Relaxed structures from a DFT study of the reaction GeH4(g) → GeH3* + H* (dissociative adsorption) at the two atoms of one dimer (bare Ge and bare Ge) on clean Si0.5Ge0.5(001)-2×1, strained to the lattice of Si (−2.0%)

They can include metastable forms and reference structures, such as a clean host or a free molecule. Learned potentials proposed many of the starting structures, and made any amorphous part.

A slab (Ge58H36Si55), relaxed in r2SCAN+rVV10 with the first 64 atoms held:
149
Lattice="15.3748 0 0 0 15.3748 0 0 0 25" pbc="T T F"
H 1.922 0.803 6.033
H 5.766 0.766 6
H 9.609 0.803 6.033
H 13.453 0.766 6
H 1.922 3.04 6.033
H 9.609 3.04 6.033
H 5.766 3.078 6
H 13.453 3.078 6
H 1.922 4.647 6.033
H 5.766 4.647 6.033
H 9.609 4.61 6
H 13.453 4.61 6
H 1.922 6.884 6.033
H 5.766 6.884 6.033
H 9.609 6.921 6
H 13.453 6.921 6
H 1.922 8.453 6
H 5.766 8.453 6
H 9.609 8.453 6
H 13.453 8.491 6.033
H 13.453 10.728 6.033
H 1.922 10.765 6
H 5.766 10.765 6
H 9.609 10.765 6
H 1.922 12.335 6.033
H 5.766 12.335 6.033
H 9.609 12.297 6
H 13.453 12.335 6.033
H 1.922 14.571 6.033
H 5.766 14.571 6.033
H 9.609 14.609 6
H 13.453 14.571 6.033
Si 1.922 1.922 7.018
Ge 5.766 1.922 7.018
Si 9.609 1.922 7.018
Ge 13.453 1.922 7.018
Si 1.922 5.766 7.018
Si 5.766 5.766 7.018
Ge 9.609 5.766 7.018
Ge 13.453 5.766 7.018
Ge 1.922 9.609 7.018
Ge 5.766 9.609 7.018
Ge 9.609 9.609 7.018
Si 13.453 9.609 7.018
Si 1.922 13.453 7.018
Si 5.766 13.453 7.018
Ge 9.609 13.453 7.018
Si 13.453 13.453 7.018
Si 0 1.922 8.424
Ge 3.844 1.922 8.424
Si 7.687 1.922 8.424
Ge 11.531 1.922 8.424
Ge 0 5.766 8.424
Si 3.844 5.766 8.424
Ge 7.687 5.766 8.424
Ge 11.531 5.766 8.424
Ge 0 9.609 8.424
Si 3.844 9.609 8.424
Si 7.687 9.609 8.424
Si 11.531 9.609 8.424
Ge 0 13.453 8.424
Ge 3.844 13.453 8.424
Si 7.687 13.453 8.424
Si 11.531 13.453 8.424
Si 7.665 0 9.79
Si 15.318 0.028 9.813
Ge 7.68 3.82 9.839
Si 11.607 3.848 9.827
Ge 15.339 3.814 9.841
Si 3.897 3.868 9.787
Ge 3.83 7.687 9.82
Ge 11.532 7.72 9.843
Si 15.343 7.685 9.823
Ge 3.882 11.503 9.836
Si 7.698 11.528 9.772
Si 11.556 11.531 9.781
Si 15.369 11.533 9.813
Ge 7.655 7.713 9.853
Ge 11.547 15.34 9.857
Ge 3.831 15.373 9.871
Si 1.848 0.027 11.147
Ge 1.984 3.813 11.145
Si 1.868 7.714 11.139
Si 1.909 11.511 11.117
Si 9.619 11.531 11.09
Si 9.561 15.354 11.147
Ge 9.677 3.824 11.172
Si 9.595 7.736 11.184
Si 13.464 -0.001 11.295
Ge 5.749 3.842 11.317
Si 13.45 3.819 11.3
Ge 13.467 7.71 11.312
Ge 5.84 11.519 11.297
Ge 13.47 11.545 11.268
Ge 5.784 15.367 11.316
Ge 5.727 7.694 11.353
Si 1.921 1.894 12.524
Si 9.6 1.872 12.503
Ge 1.915 5.788 12.538
Si 1.904 9.626 12.463
Si 9.599 9.656 12.486
Ge 1.904 13.446 12.494
Si 9.584 13.422 12.458
Ge 9.617 5.814 12.56
Si 13.431 1.911 12.677
Si 13.491 9.636 12.729
Si 13.491 13.477 12.705
Ge 5.717 1.919 12.812
Ge 13.483 5.738 12.764
Ge 5.76 5.755 12.83
Ge 5.766 9.624 12.832
Ge 5.789 13.435 12.81
Ge 0.029 1.858 14.028
Ge 11.463 2.046 14.043
Si 0.099 9.545 13.995
Si 3.673 9.697 14.029
Ge 11.47 9.724 14.011
Ge 11.465 13.303 13.983
Ge 7.805 1.787 14.081
Si 3.684 1.991 14.085
Si 0.08 5.921 14.111
Si 7.827 9.545 14.074
Si 3.743 13.27 14.079
Si 7.833 13.548 14.071
Si 0.042 13.57 14.07
Ge 3.756 5.632 14.227
Ge 11.498 5.59 14.176
Ge 7.787 5.925 14.184
Si 0.918 3.892 14.828
Si 2.79 7.693 14.814
Si 8.725 11.547 14.804
Si 0.944 11.564 14.775
Ge 10.592 7.679 14.939
Ge 2.852 15.303 14.884
Ge 10.547 15.347 14.856
Ge 8.699 3.838 15.059
Si 0.561 7.768 15.52
Si 8.264 15.32 15.598
Ge 3.161 3.738 15.739
Si 11.065 3.772 15.701
Ge 3.214 11.478 15.658
Ge 11.002 11.528 15.688
Ge 0.469 15.373 15.686
Ge 8.232 7.809 15.769
H 5.944 2.459 16.881
H 8.075 3.725 16.916
H 5.962 4.963 17.243
Ge 6.627 3.636 17.547
H 6.86 3.422 19.032

A slab (Ge58H36Si55), relaxed in r2SCAN+rVV10 with the first 64 atoms held:
149
Lattice="15.3748 0 0 0 15.3748 0 0 0 25" pbc="T T F"
H 1.922 0.803 6.033
H 5.766 0.766 6
H 9.609 0.803 6.033
H 13.453 0.766 6
H 1.922 3.04 6.033
H 9.609 3.04 6.033
H 5.766 3.078 6
H 13.453 3.078 6
H 1.922 4.647 6.033
H 5.766 4.647 6.033
H 9.609 4.61 6
H 13.453 4.61 6
H 1.922 6.884 6.033
H 5.766 6.884 6.033
H 9.609 6.921 6
H 13.453 6.921 6
H 1.922 8.453 6
H 5.766 8.453 6
H 9.609 8.453 6
H 13.453 8.491 6.033
H 13.453 10.728 6.033
H 1.922 10.765 6
H 5.766 10.765 6
H 9.609 10.765 6
H 1.922 12.335 6.033
H 5.766 12.335 6.033
H 9.609 12.297 6
H 13.453 12.335 6.033
H 1.922 14.571 6.033
H 5.766 14.571 6.033
H 9.609 14.609 6
H 13.453 14.571 6.033
Si 1.922 1.922 7.018
Ge 5.766 1.922 7.018
Si 9.609 1.922 7.018
Ge 13.453 1.922 7.018
Si 1.922 5.766 7.018
Si 5.766 5.766 7.018
Ge 9.609 5.766 7.018
Ge 13.453 5.766 7.018
Ge 1.922 9.609 7.018
Ge 5.766 9.609 7.018
Ge 9.609 9.609 7.018
Si 13.453 9.609 7.018
Si 1.922 13.453 7.018
Si 5.766 13.453 7.018
Ge 9.609 13.453 7.018
Si 13.453 13.453 7.018
Si 0 1.922 8.424
Ge 3.844 1.922 8.424
Si 7.687 1.922 8.424
Ge 11.531 1.922 8.424
Ge 0 5.766 8.424
Si 3.844 5.766 8.424
Ge 7.687 5.766 8.424
Ge 11.531 5.766 8.424
Ge 0 9.609 8.424
Si 3.844 9.609 8.424
Si 7.687 9.609 8.424
Si 11.531 9.609 8.424
Ge 0 13.453 8.424
Ge 3.844 13.453 8.424
Si 7.687 13.453 8.424
Si 11.531 13.453 8.424
Si 7.665 0 9.788
Si 15.317 0.029 9.814
Ge 7.678 3.816 9.834
Si 11.604 3.847 9.832
Ge 15.335 3.814 9.842
Si 3.897 3.867 9.787
Ge 3.83 7.688 9.817
Ge 7.655 7.715 9.849
Ge 11.533 7.718 9.845
Si 15.344 7.686 9.824
Ge 3.883 11.504 9.834
Si 7.702 11.528 9.771
Si 11.557 11.53 9.781
Si 15.368 11.533 9.814
Ge 3.83 -0.001 9.87
Ge 11.546 15.342 9.86
Si 1.847 0.028 11.147
Ge 1.982 3.812 11.143
Si 1.87 7.717 11.139
Si 1.909 11.511 11.116
Si 9.622 11.519 11.093
Si 9.556 15.349 11.149
Ge 9.667 3.808 11.173
Si 9.592 7.728 11.181
Si 13.465 0.005 11.3
Ge 5.751 3.841 11.313
Si 13.448 3.824 11.307
Ge 5.728 7.699 11.346
Ge 13.47 7.711 11.319
Ge 5.842 11.524 11.29
Ge 13.471 11.545 11.272
Ge 5.784 15.367 11.312
Si 1.924 1.895 12.525
Si 9.598 1.863 12.519
Ge 1.923 5.789 12.532
Ge 9.626 5.795 12.549
Si 1.911 9.628 12.465
Si 9.612 9.643 12.491
Ge 1.906 13.446 12.491
Si 9.585 13.414 12.454
Si 13.44 1.918 12.688
Si 13.493 9.637 12.739
Si 13.496 13.48 12.706
Ge 5.721 1.917 12.808
Ge 13.496 5.741 12.778
Ge 5.774 5.758 12.813
Ge 5.776 9.632 12.82
Ge 5.791 13.437 12.805
Ge 0.04 1.862 14.041
Si 0.106 9.546 13.999
Si 3.689 9.714 14.023
Ge 11.47 9.744 14.02
Ge 11.465 13.324 13.977
Ge 7.789 1.787 14.111
Si 3.691 1.996 14.081
Ge 11.47 2.051 14.059
Ge 11.479 5.635 14.148
Si 0.102 5.905 14.118
Si 7.833 9.55 14.065
Si 3.745 13.278 14.074
Si 0.047 13.568 14.069
Si 7.835 13.552 14.066
Ge 3.773 5.628 14.206
Ge 7.778 5.952 14.189
Si 0.958 3.883 14.847
Si 2.833 7.699 14.794
Si 0.951 11.565 14.777
Si 8.726 11.553 14.793
Ge 2.857 15.311 14.883
Ge 10.544 15.358 14.867
Ge 8.721 3.861 14.96
Ge 10.628 7.714 15.048
Si 0.613 7.763 15.498
Si 8.26 15.308 15.611
Ge 3.217 3.745 15.748
Si 11.024 3.814 15.657
Ge 3.223 11.487 15.657
Ge 10.998 11.553 15.68
Ge 0.476 15.367 15.689
Ge 8.203 7.831 15.784
H 11.262 7.725 16.866
H 13.727 7.636 17.183
Ge 12.43 7.987 17.895
H 12.333 9.457 18.254
H 12.112 7.077 19.067
